Relaxed structures from a DFT study of an O vacancy in a stack of amorphous Ta2O5 between TiN(001) electrodes with 5.2 more O per nm²

They can include metastable forms and reference structures, such as a clean host or a free molecule. Learned potentials proposed many of the starting structures, and made any amorphous part.

A periodic cell (N65O111Ta40Ti65), relaxed in r2SCAN:
281
Lattice="10.79 0 0 0 10.79 0 -1.1909 1.031 29.9205" pbc="T T T"
Ti 10.444 7.946 0.042
Ti 7.971 9.656 0.008
Ti 9.646 1.382 0.052
Ti 7.13 2.946 0.103
Ti 0.608 3.824 0.131
Ti 6.348 7.184 0.105
Ti 1.331 10.471 0.139
N 2.613 4.247 0.242
N 7.564 0.911 0.325
N 0.969 1.762 0.315
N 5.062 2.563 0.289
N 9.22 3.377 0.338
N 6.776 5.041 0.312
N 0.094 5.916 0.281
N 4.226 6.766 0.277
N 8.404 7.548 0.267
N 1.794 8.422 0.305
N 5.94 9.249 0.294
N 10.065 10.054 0.318
N 3.414 0.131 0.401
Ti 5.505 0.513 0.414
N 7.154 2.998 2.347
N 0.528 3.842 2.322
Ti 2.607 4.246 2.35
N 4.673 4.668 2.324
Ti 6.76 5.081 2.344
Ti 0.096 5.912 2.335
N 2.178 6.324 2.327
Ti 4.243 6.732 2.32
N 6.331 7.142 2.309
N 10.48 7.976 2.323
Ti 1.793 8.385 2.346
N 3.844 8.815 2.349
N 7.992 9.639 2.339
N 1.34 10.471 2.328
Ti 3.382 0.109 2.408
N 5.505 0.518 2.356
Ti 7.624 0.928 2.409
N 9.659 1.347 2.36
Ti 0.946 1.771 2.376
N 3.012 2.185 2.404
Ti 5.047 2.63 2.388
Ti 9.235 3.433 2.381
N 8.823 5.488 2.367
Ti 8.407 7.55 2.356
Ti 5.911 9.187 2.388
Ti 10.07 10.052 2.366
Ti 5.512 0.513 4.439
Ti 6.331 7.153 4.448
N 7.579 0.933 4.509
Ti 9.639 1.354 4.507
N 0.935 1.762 4.482
Ti 3.024 2.183 4.548
N 5.089 2.597 4.496
Ti 7.155 3.013 4.523
N 9.234 3.424 4.508
Ti 0.525 3.847 4.479
N 2.604 4.256 4.454
Ti 4.668 4.672 4.478
N 6.743 5.082 4.492
Ti 8.822 5.494 4.526
N 0.106 5.912 4.45
Ti 2.18 6.323 4.483
N 4.256 6.737 4.458
N 8.401 7.571 4.466
Ti 10.474 7.981 4.487
N 1.762 8.401 4.451
Ti 3.84 8.807 4.502
N 5.919 9.224 4.48
Ti 7.992 9.642 4.482
N 10.06 10.064 4.474
Ti 1.344 10.476 4.458
N 3.425 10.89 4.497
Ti 1.767 8.427 6.541
N 5.506 0.52 6.62
Ti 7.57 0.923 6.619
Ti 0.924 1.73 6.587
Ti 5.124 2.603 6.609
Ti 9.22 3.43 6.627
N 0.528 3.841 6.613
Ti 2.629 4.262 6.551
N 4.679 4.663 6.641
Ti 6.721 5.106 6.633
Ti 0.103 5.926 6.561
N 2.188 6.333 6.606
Ti 4.292 6.724 6.573
N 6.324 7.158 6.607
Ti 8.354 7.582 6.577
N 10.469 8 6.608
N 3.842 8.806 6.603
Ti 5.919 9.225 6.587
N 7.987 9.653 6.627
Ti 10.067 10.081 6.562
N 1.348 10.476 6.604
Ti 3.429 10.883 6.584
N 9.642 1.356 6.665
N 3.024 2.171 6.654
N 7.165 3.022 6.708
N 8.811 5.513 6.665
N 0.964 1.746 8.642
N 2.614 4.242 8.618
N 0.13 5.944 8.59
N 1.749 8.4 8.604
N 5.895 9.221 8.61
N 7.557 0.933 8.712
Ti 3.039 2.139 8.674
N 5.107 2.584 8.736
Ti 0.649 3.863 8.735
N 6.714 5.12 8.74
N 4.258 6.724 8.668
N 8.365 7.58 8.664
Ti -0.265 8.035 8.721
Ti 3.81 8.778 8.708
N 10.063 10.08 8.685
N 3.416 10.882 8.658
N 9.261 3.481 8.759
Ti 8.837 5.632 8.776
Ti 2.17 6.34 8.78
Ti 9.658 1.271 8.868
Ti 7.088 3.053 8.881
Ti 5.529 0.486 8.98
Ti 4.601 4.647 9.039
Ti 7.97 9.62 8.952
Ti 1.34 10.486 8.985
Ti 6.254 7.175 9.083
O 0.544 3.882 10.573
O -0.364 7.975 10.611
O 3.666 8.843 10.577
O 9.692 1.591 10.695
O 2.208 6.213 10.66
O 7.721 9.51 10.729
O 1.605 10.452 10.74
O 5.237 11.038 10.724
O 4.288 4.358 10.841
O 9.144 5.61 10.772
O 6.121 7.495 10.845
O 7.502 3.325 10.882
Ta 9.555 3.454 10.972
O 3.167 1.724 11.052
Ta 3.469 10.451 11.419
Ta 9.803 7.027 12.009
Ta 3.771 3.063 12.197
Ta 6.71 8.796 12.22
Ta 2.267 5.81 12.433
O 5.622 2.661 12.456
O 2.154 3.904 12.698
O 8.149 7.659 12.73
O 9.209 3.77 12.764
O 0.425 6.04 12.849
O 4.803 9.63 12.773
Ta 7.224 3.524 12.88
O 2.906 7.478 13.01
O -0.184 8.562 13.114
O 7.373 10.394 13.126
O 2.448 10.166 13.245
O 6.824 5.288 13.304
O 4.096 5.236 13.506
O 5.65 7.662 13.79
O 10.123 11.156 13.833
O 3.724 1.992 13.971
O 7.786 2.214 14.126
Ta 0.744 9.771 14.054
Ta 3.888 8.598 14.21
Ta 8.367 11.255 14.489
Ta 5.495 5.766 14.677
O 5.788 3.739 15.046
O 1.766 8.37 15.048
O 8.17 9.57 15.374
Ta 4.623 2.333 15.538
O 4.143 7.047 15.54
O 5.987 0.89 15.655
O 4.118 9.811 15.661
O 7.239 6.399 15.794
O 9.924 7.649 15.865
O 0.385 10.193 15.962
O 3.28 3.577 16.162
O 1.155 5.644 16.278
O 8.996 1.115 16.419
O 0.804 2.498 16.52
Ta 8.09 8.113 16.522
Ta 0.85 7.467 16.584
O 5.344 5.396 16.893
O 6.229 8.739 16.987
Ta 0.16 0.871 17.129
Ta 5.348 10.418 17.051
O 4.169 1.383 17.332
Ta 1.816 4.065 17.252
O 7.775 3.424 17.383
Ta 7.17 5.204 17.549
O 2.557 7.967 17.502
Ta 3.984 6.757 17.565
O 8.496 6.533 17.883
O 8.768 8.998 18.038
Ta 8.159 1.727 18.217
O 2.979 5.361 18.2
O 1.611 11.118 18.202
O 6.798 11.287 18.151
O 0.207 7.55 18.404
O 4.168 10.076 18.611
O 9.929 1.2 18.732
O 2.515 2.859 18.748
O 0.441 4.226 18.677
O 4.789 7.542 19.022
Ta 3.151 1.024 19.153
O 6.748 5.278 19.313
Ta 9.386 7.701 19.429
O 7.998 2.451 19.99
O 7.41 7.953 20.125
Ta 3.726 8.744 20.194
O 4.673 1.271 20.336
Ta 1.132 3.492 20.271
O 9.095 6.151 20.431
O 2.617 10.303 20.633
O 1.836 1.702 20.722
O 2.799 7.337 20.909
O 9.66 8.934 20.904
O 2.293 4.694 20.957
Ta 7.14 6.268 21.088
O 7.096 10.598 21.087
O -0.494 3.38 21.22
O 5.267 5.921 21.316
O 4.858 9.119 21.556
Ta 8.454 3.035 21.766
Ta 8.043 9.184 21.867
Ta 5.636 0.806 21.953
O 7.808 4.713 22.124
Ta 3.515 5.819 22.109
O 6.68 2.24 22.317
Ta 2.067 11.423 22.434
O 7.353 7.532 22.582
O 3.993 1.344 22.916
O 3.963 4.252 23.073
O 0.414 10.971 23.081
O 1.781 5.95 23.18
O 9.137 2.112 23.282
O 1.814 2.343 23.293
O 4.155 7.189 23.332
O 8.754 10.07 23.342
O 2.863 9.864 23.406
O 5.861 10.283 23.454
Ta 4.462 9.009 23.721
Ta 3.328 2.907 24.336
Ta 9.677 11.46 24.401
Ta 1.375 5.902 24.944
O 0.464 7.624 25.023
O 5.149 3.034 25.263
O 2.423 4.228 25.279
O -0.253 5.053 25.467
O 0.28 1.356 25.553
O 4.631 8.665 25.564
O 3.001 1.452 25.682
O 8.348 1.225 25.762
O 7.866 4.261 25.886
O 9.557 9.987 25.879
O 5.487 5.893 26.003
O 2.659 6.83 26.015
O 1.32 9.838 26.329
Ta 6.081 4.148 26.368
O 9.214 7.211 26.427
Ta -0.074 8.567 26.548
Ta 9.159 5.424 26.75
Ta 4.329 7.161 26.769
Ta 1.657 11.679 26.836
Ta 8.795 11.204 27.428
O 1.881 2.538 28.045
O 5.833 3.738 28.142
O 7.638 6.015 28.082
O 0.79 7.636 28.065
O 7.079 10.728 28.124
O -0.08 11.486 28.146
O 8.539 2.209 28.209
O -0.64 4.845 28.21
O 3.683 5.866 28.16
O 5.025 8.166 28.201
O 9.365 9.268 28.172
O 2.71 10.566 28.203
Ti 1.845 3.088 29.721
Ti 7.608 6.414 29.788
Ti 1.001 7.429 29.835
Ti 2.676 9.954 29.845
Ti 3.465 5.68 29.904

A periodic cell (N65O112Ta40Ti65), relaxed in r2SCAN:
282
Lattice="10.79 0 0 0 10.79 0 -1.1909 1.031 29.9205" pbc="T T T"
Ti 9.642 1.383 0.042
Ti 10.439 7.944 0.03
Ti 7.123 2.947 0.109
Ti 0.596 3.825 0.116
Ti 6.343 7.181 0.101
Ti 1.321 10.468 0.122
N 2.604 4.248 0.236
N 7.555 0.907 0.318
N 0.96 1.761 0.305
N 5.053 2.56 0.283
N 9.217 3.377 0.319
N 6.765 5.044 0.304
N 0.087 5.916 0.266
N 4.22 6.768 0.272
N 8.397 7.55 0.259
N 1.786 8.422 0.296
N 5.935 9.252 0.295
N 10.059 10.054 0.311
N 3.408 0.131 0.401
Ti 5.499 0.515 0.41
N 9.651 1.345 2.343
N 7.146 2.997 2.327
N 0.52 3.84 2.308
Ti 2.599 4.246 2.335
N 4.662 4.67 2.313
Ti 6.75 5.088 2.336
N 8.814 5.488 2.337
Ti 0.093 5.914 2.329
N 2.17 6.324 2.316
Ti 4.228 6.729 2.32
N 6.323 7.145 2.306
Ti 8.405 7.557 2.344
N 10.472 7.978 2.312
Ti 1.78 8.389 2.343
N 3.837 8.817 2.345
N 7.986 9.638 2.334
N 1.333 10.472 2.322
Ti 3.37 0.11 2.407
N 5.497 0.518 2.351
Ti 7.62 0.923 2.404
Ti 0.94 1.768 2.37
N 3.003 2.186 2.397
Ti 5.036 2.637 2.389
Ti 9.227 3.429 2.362
Ti 5.908 9.181 2.39
Ti 10.062 10.05 2.358
Ti 5.506 0.518 4.447
N 2.591 4.256 4.447
N 0.09 5.911 4.445
N 1.752 8.4 4.444
N 7.572 0.933 4.509
Ti 9.631 1.356 4.482
N 0.924 1.762 4.475
Ti 3.01 2.183 4.541
N 5.081 2.598 4.497
Ti 7.15 3.014 4.485
N 9.224 3.425 4.482
Ti 0.507 3.851 4.463
Ti 4.664 4.672 4.463
N 6.735 5.08 4.489
Ti 8.808 5.489 4.468
Ti 2.165 6.326 4.479
N 4.248 6.738 4.455
Ti 6.33 7.152 4.45
N 8.391 7.567 4.468
Ti 10.457 7.971 4.476
Ti 3.837 8.811 4.493
N 5.912 9.226 4.482
Ti 7.983 9.646 4.473
N 10.05 10.064 4.476
Ti 1.335 10.47 4.46
N 3.417 10.89 4.494
Ti 0.049 5.902 6.548
Ti 1.745 8.427 6.533
N 5.503 0.527 6.619
Ti 7.58 0.931 6.626
N 9.631 1.357 6.646
Ti 0.889 1.737 6.578
Ti 5.119 2.63 6.613
Ti 9.199 3.435 6.614
N 0.508 3.84 6.601
Ti 2.61 4.261 6.559
N 4.671 4.664 6.613
Ti 6.733 5.1 6.646
N 8.796 5.503 6.603
N 2.166 6.327 6.588
Ti 4.29 6.703 6.566
N 6.318 7.151 6.618
Ti 8.356 7.558 6.606
N 10.452 7.992 6.599
N 3.836 8.805 6.593
Ti 5.931 9.231 6.594
N 7.981 9.651 6.625
Ti 10.035 10.087 6.582
N 1.334 10.479 6.6
Ti 3.426 10.892 6.581
N 3.009 2.176 6.653
N 7.154 3.02 6.671
N 0.948 1.748 8.627
N 9.254 3.464 8.648
N 2.597 4.25 8.597
N 0.07 5.917 8.606
N 1.731 8.401 8.563
N 5.899 9.226 8.613
N 3.42 10.897 8.646
N 7.577 0.941 8.734
Ti 3.001 2.158 8.651
N 5.075 2.625 8.749
N 6.719 5.114 8.749
Ti 2.15 6.344 8.727
N 4.239 6.7 8.656
N 8.371 7.562 8.656
Ti -0.3 8.011 8.728
Ti 3.815 8.774 8.708
N 10.046 10.094 8.682
Ti 0.514 3.87 8.803
Ti 7.181 3.07 8.947
Ti 5.511 0.508 8.99
Ti 9.682 1.357 9.008
Ti 6.272 7.144 9.033
Ti 7.971 9.638 9.024
Ti 1.326 10.47 8.952
Ti 8.85 5.568 9.137
Ti 4.517 4.631 9.162
O 3.637 8.819 10.525
O 0.67 3.782 10.598
O 2.094 6.295 10.576
O -0.31 8.013 10.57
O 7.522 3.246 10.738
O 1.619 10.457 10.703
O 5.24 11.062 10.721
O 10.015 1.557 10.808
O 6.172 7.404 10.813
O 7.739 9.469 10.78
O 9.035 5.827 10.898
O 3.985 4.468 10.959
O 3.196 1.722 11.206
Ta 3.471 10.437 11.412
Ta 0.203 2.632 12.059
Ta 9.947 7.189 12.101
Ta 2.33 5.652 12.264
Ta 6.705 8.635 12.255
O 5.711 2.801 12.413
Ta 3.878 3.019 12.408
Ta 7.522 3.5 12.613
O 4.799 9.437 12.648
O 9.555 3.534 12.755
O 1.954 3.69 12.751
O 0.504 6.007 12.775
O 8.243 7.68 12.87
O 2.991 7.219 12.956
O -0.01 8.707 12.994
O 0.791 1.137 13.113
O 2.599 10.045 13.182
O 7.094 10.263 13.24
O 6.895 5.104 13.288
O 4.102 4.916 13.496
O 5.662 7.487 13.691
O 7.749 2.148 13.919
Ta 0.68 10.156 13.927
O 3.821 1.925 14.046
Ta 3.799 8.557 14.121
O 9.571 10.695 14.105
Ta 5.506 5.697 14.646
Ta 7.891 11.203 14.653
O 1.796 8.488 14.928
O 5.793 3.755 15.271
O 4.113 6.951 15.419
O 4.338 9.742 15.532
O 6.098 0.966 15.721
Ta 4.652 2.333 15.662
O 7.262 6.312 15.706
O 9.88 7.911 15.739
O 7.33 9.612 15.778
O 0.621 10.507 15.817
O 3.24 3.505 16.201
O 1.126 5.768 16.237
Ta 8.125 8.007 16.421
O 8.961 1.065 16.465
Ta 0.936 7.596 16.454
O 0.697 2.701 16.583
O 5.363 5.48 16.946
Ta 0.16 1.04 17.102
Ta 5.465 10.226 17.052
O 5.811 8.319 17.209
O 4.249 1.276 17.345
Ta 1.894 4.246 17.314
O 7.726 3.344 17.434
O 2.606 8.016 17.371
Ta 7.167 5.145 17.529
Ta 4.186 6.993 17.529
O 8.516 6.481 17.789
O 8.639 8.921 17.97
O 3.065 5.511 18.058
O 0.191 7.711 18.247
O 6.827 11.12 18.195
O 1.605 11.228 18.181
Ta 8.137 1.645 18.251
O 4.187 10.016 18.614
O 9.928 1.23 18.746
O 0.544 4.373 18.742
O 2.57 2.912 18.754
Ta 3.178 1.024 19.131
O 6.789 5.273 19.3
O 4.643 7.46 19.261
Ta 9.402 7.71 19.349
O 7.997 2.404 20.016
O 7.447 7.949 20.101
O 4.697 1.242 20.343
Ta 1.218 3.555 20.296
Ta 3.702 8.785 20.303
O 9.151 6.162 20.353
O 2.576 10.353 20.616
O 1.899 1.762 20.726
O 9.717 8.956 20.8
O 2.395 4.747 20.984
Ta 7.191 6.263 21.069
O 2.764 7.433 21.111
O 7.122 10.579 21.142
O -0.446 3.383 21.2
O 5.33 5.93 21.376
O 4.86 9.233 21.631
Ta 8.504 3.028 21.754
Ta 8.131 9.169 21.826
Ta 5.651 0.811 21.979
O 7.879 4.72 22.09
Ta 3.577 5.874 22.176
O 6.708 2.245 22.314
Ta 2.081 11.478 22.426
O 7.453 7.527 22.554
O 3.997 1.397 22.914
O 0.421 11.02 23.057
O 3.997 4.304 23.155
O 1.817 5.94 23.225
O 9.155 2.113 23.284
O 1.818 2.394 23.298
O 8.816 10.04 23.322
O 4.23 7.245 23.391
O 2.848 9.92 23.424
O 5.838 10.365 23.553
Ta 4.452 9.086 23.783
Ta 3.335 2.924 24.354
Ta 9.696 11.453 24.388
Ta 1.376 5.886 24.972
O 0.46 7.616 25.024
O 5.15 3.032 25.294
O 2.417 4.22 25.33
O 0.289 1.35 25.548
O -0.271 5.045 25.46
O 4.583 8.728 25.627
O 8.353 1.223 25.748
O 3.008 1.445 25.682
O 7.855 4.264 25.882
O 9.56 9.986 25.87
O 5.48 5.915 25.993
O 2.651 6.838 26.029
O 1.32 9.833 26.327
Ta 6.072 4.169 26.377
O 9.203 7.213 26.422
Ta -0.077 8.563 26.539
Ta 9.148 5.427 26.741
Ta 4.322 7.175 26.769
Ta 1.663 11.672 26.831
Ta 8.788 11.207 27.412
O 1.879 2.533 28.043
O 5.83 3.749 28.149
O 7.626 6.017 28.075
O 0.781 7.63 28.059
O 7.071 10.731 28.115
O -0.085 11.485 28.137
O 8.534 2.208 28.2
O -0.645 4.846 28.199
O 3.679 5.874 28.158
O 5.038 8.162 28.209
O 9.354 9.27 28.164
O 2.707 10.561 28.206
Ti 1.839 3.086 29.715
Ti 7.601 6.415 29.782
Ti 0.993 7.43 29.828
Ti 2.67 9.952 29.848
Ti 3.46 5.683 29.899
Ti 6.772 10.689 29.915

A periodic cell (N65O111Ta40Ti65), relaxed in HSE06:
281
Lattice="10.79 0 0 0 10.79 0 -1.1909 1.031 29.9205" pbc="T T T"
Ti 4.651 4.658 0.026
Ti 9.641 1.391 0.087
Ti 7.121 2.926 0.14
Ti 6.361 7.204 0.131
Ti 10.441 7.947 0.081
Ti 7.979 9.674 0.058
Ti 0.639 3.838 0.15
Ti 1.321 10.453 0.161
N 0.976 1.767 0.35
N 5.073 2.561 0.321
N 2.616 4.249 0.27
N 6.786 5.045 0.345
N 0.1 5.916 0.312
N 4.233 6.765 0.311
N 8.405 7.551 0.298
N 1.801 8.436 0.334
N 5.946 9.254 0.322
N 10.083 10.054 0.349
N 3.431 0.134 0.438
N 7.572 0.915 0.354
N 9.225 3.376 0.371
Ti 5.532 0.512 0.459
N 0.533 3.847 2.33
N 4.677 4.668 2.324
N 2.184 6.329 2.342
Ti 4.275 6.71 2.339
N 6.336 7.143 2.305
N 10.487 7.977 2.331
N 1.348 10.472 2.324
Ti 3.345 0.134 2.435
N 5.515 0.521 2.368
Ti 7.66 0.92 2.446
N 9.666 1.346 2.363
Ti 0.942 1.754 2.388
N 3.023 2.193 2.407
Ti 5.055 2.668 2.417
N 7.162 2.995 2.36
Ti 9.251 3.437 2.4
Ti 2.601 4.227 2.374
Ti 6.777 5.109 2.356
N 8.835 5.491 2.368
Ti 0.081 5.927 2.351
Ti 8.388 7.549 2.377
Ti 1.829 8.408 2.372
N 3.852 8.819 2.355
Ti 5.894 9.153 2.416
N 8.002 9.642 2.35
Ti 10.119 10.055 2.393
Ti 5.553 0.509 4.45
N 2.618 4.26 4.443
N 0.112 5.908 4.438
Ti 6.353 7.175 4.436
N 1.767 8.402 4.446
N 7.588 0.938 4.508
Ti 9.608 1.377 4.498
N 0.946 1.769 4.479
N 5.093 2.596 4.482
Ti 7.136 2.98 4.524
N 9.24 3.426 4.502
Ti 0.558 3.892 4.48
Ti 4.65 4.672 4.471
N 6.75 5.08 4.49
Ti 8.865 5.476 4.524
Ti 2.151 6.332 4.479
N 4.26 6.745 4.457
N 8.414 7.572 4.464
Ti 10.485 7.941 4.481
Ti 3.852 8.806 4.495
N 5.931 9.224 4.477
Ti 7.994 9.677 4.476
N 10.061 10.065 4.473
Ti 1.346 10.457 4.452
N 3.44 10.883 4.489
Ti 3.061 2.181 4.551
Ti 2.63 4.236 6.513
Ti 0.089 5.939 6.525
Ti 4.337 6.697 6.545
Ti 8.329 7.586 6.546
Ti 1.803 8.459 6.509
Ti 10.115 10.091 6.532
N 5.519 0.52 6.601
Ti 7.598 0.902 6.577
Ti 0.916 1.702 6.566
N 3.034 2.177 6.635
Ti 5.142 2.631 6.567
Ti 9.228 3.428 6.6
N 0.536 3.845 6.593
N 4.685 4.66 6.627
Ti 6.738 5.132 6.615
N 2.197 6.329 6.583
N 6.331 7.16 6.602
N 10.482 8.005 6.589
N 3.848 8.804 6.589
Ti 5.896 9.194 6.555
N 7.994 9.646 6.611
N 1.359 10.473 6.598
Ti 3.404 10.905 6.55
N 9.647 1.352 6.651
N 7.179 3.023 6.694
N 8.825 5.52 6.651
N 0.984 1.748 8.591
Ti 3.075 2.147 8.619
N 2.624 4.24 8.578
N 0.138 5.948 8.557
N 4.27 6.731 8.625
N 8.377 7.568 8.625
N 1.762 8.407 8.565
N 5.896 9.207 8.572
N 10.076 10.084 8.644
N 3.416 10.883 8.614
N 7.573 0.928 8.677
N 5.116 2.587 8.703
N 9.271 3.485 8.717
Ti 0.678 3.866 8.685
N 6.725 5.112 8.69
Ti 8.887 5.649 8.747
Ti 2.166 6.347 8.734
Ti -0.25 8.033 8.678
Ti 3.817 8.771 8.676
Ti 9.632 1.253 8.83
Ti 7.073 3.055 8.831
Ti 5.545 0.478 8.921
Ti 7.977 9.618 8.907
Ti 1.359 10.487 8.946
Ti 4.584 4.64 9.004
Ti 6.258 7.177 9.042
O 0.559 3.865 10.512
O 3.677 8.844 10.527
O 9.702 1.588 10.63
O 2.236 6.225 10.614
O -0.353 7.978 10.559
O 9.172 5.599 10.724
O 7.715 9.502 10.679
O 1.63 10.453 10.685
O 5.233 11.036 10.658
O 7.517 3.316 10.827
O 4.286 4.345 10.794
O 6.137 7.474 10.787
Ta 9.574 3.45 10.901
O 3.185 1.709 11.059
Ta 3.488 10.446 11.374
Ta 9.832 7.039 11.961
Ta 3.778 3.064 12.173
Ta 6.732 8.78 12.17
O 5.625 2.693 12.441
Ta 2.293 5.823 12.382
O 2.172 3.931 12.649
O 9.23 3.724 12.701
O 8.16 7.631 12.657
O 4.818 9.611 12.72
Ta 7.261 3.501 12.816
O 0.45 6.043 12.781
O 2.901 7.483 13.008
O -0.178 8.554 13.069
O 7.393 10.337 13.11
O 2.46 10.146 13.205
O 6.851 5.228 13.342
O 4.119 5.252 13.473
O 5.663 7.652 13.754
O 10.116 11.121 13.774
O 3.706 2.038 13.955
Ta 0.768 9.746 14.02
O 7.749 2.172 14.063
Ta 3.926 8.584 14.171
Ta 8.393 11.236 14.451
Ta 5.497 5.75 14.67
O 1.708 8.356 15.034
O 5.721 3.757 15.113
O 8.143 9.601 15.394
Ta 4.564 2.352 15.546
O 4.156 7.046 15.514
O 4.108 9.787 15.628
O 5.897 0.909 15.663
O 7.216 6.417 15.803
O 9.895 7.697 15.871
O 0.42 10.288 15.89
O 3.211 3.564 16.186
O 1.083 5.623 16.292
O 8.981 1.142 16.374
Ta 8.056 8.135 16.533
O 0.742 2.547 16.554
Ta 0.811 7.444 16.578
O 5.333 5.428 16.914
O 6.203 8.767 16.985
Ta 5.292 10.433 17.041
Ta 0.135 0.897 17.105
O 4.117 1.378 17.347
Ta 1.778 4.081 17.291
O 7.76 3.439 17.393
O 2.525 7.954 17.444
Ta 3.968 6.78 17.55
Ta 7.152 5.213 17.554
O 8.474 6.543 17.874
O 8.732 8.988 18.054
O 6.76 11.3 18.12
Ta 8.128 1.722 18.191
O 2.96 5.388 18.178
O 1.572 11.158 18.201
O 0.183 7.555 18.392
O 4.114 10.077 18.606
O 9.873 1.147 18.692
O 0.44 4.248 18.735
O 2.493 2.875 18.785
O 4.732 7.57 19.019
Ta 3.11 1.022 19.164
O 6.74 5.288 19.314
Ta 9.367 7.687 19.426
O 8 2.415 19.973
O 7.417 7.935 20.157
Ta 3.706 8.774 20.219
Ta 1.139 3.505 20.313
O 4.64 1.209 20.357
O 9.092 6.136 20.42
O 2.553 10.297 20.621
O 1.84 1.713 20.746
O 2.824 7.353 20.946
O 9.683 8.899 20.906
O 2.287 4.711 21.009
Ta 7.151 6.242 21.099
O -0.498 3.33 21.233
O 7.112 10.539 21.169
O 5.28 5.914 21.346
O 4.816 9.217 21.577
Ta 8.442 2.977 21.757
Ta 8.096 9.14 21.905
Ta 5.609 11.536 21.964
O 7.811 4.658 22.091
Ta 3.529 5.83 22.144
O 6.665 2.184 22.274
Ta 2.051 11.427 22.452
O 7.408 7.487 22.595
O 3.985 1.338 22.939
O 3.957 4.267 23.112
O 0.402 10.996 23.097
O 1.813 5.991 23.23
O 9.097 2.062 23.291
O 1.819 2.34 23.313
O 4.194 7.217 23.336
O 2.826 9.87 23.421
O 8.785 10.021 23.389
O 5.819 10.279 23.523
Ta 4.422 9.027 23.772
Ta 3.324 2.902 24.355
Ta 9.668 11.444 24.438
Ta 1.373 5.897 24.98
O 0.481 7.622 25.098
O 5.131 3.064 25.308
O 2.393 4.208 25.28
O -0.263 5.065 25.507
O 0.274 1.337 25.584
O 4.558 8.664 25.609
O 2.984 1.467 25.72
O 8.357 1.216 25.805
O 7.851 4.292 25.938
O 9.557 9.984 25.928
O 5.488 5.91 26.073
O 2.662 6.774 26.066
Ta 6.07 4.16 26.413
O 1.314 9.844 26.384
O 9.219 7.218 26.479
Ta -0.071 8.572 26.607
Ta 9.161 5.438 26.791
Ta 4.315 7.164 26.823
Ta 1.648 11.682 26.872
Ta 8.795 11.201 27.473
O 1.886 2.528 28.104
O 7.658 6.027 28.143
O 0.79 7.651 28.124
O 5.836 3.744 28.182
O -0.639 4.851 28.247
O 3.683 5.876 28.218
O 5.025 8.172 28.241
O 9.368 9.277 28.219
O 7.089 10.736 28.181
O -0.08 11.494 28.182
O 8.542 2.2 28.26
O 2.7 10.574 28.251
Ti 1.869 3.069 29.767
Ti 7.615 6.399 29.837
Ti 1.002 7.45 29.886
Ti 2.686 9.973 29.881
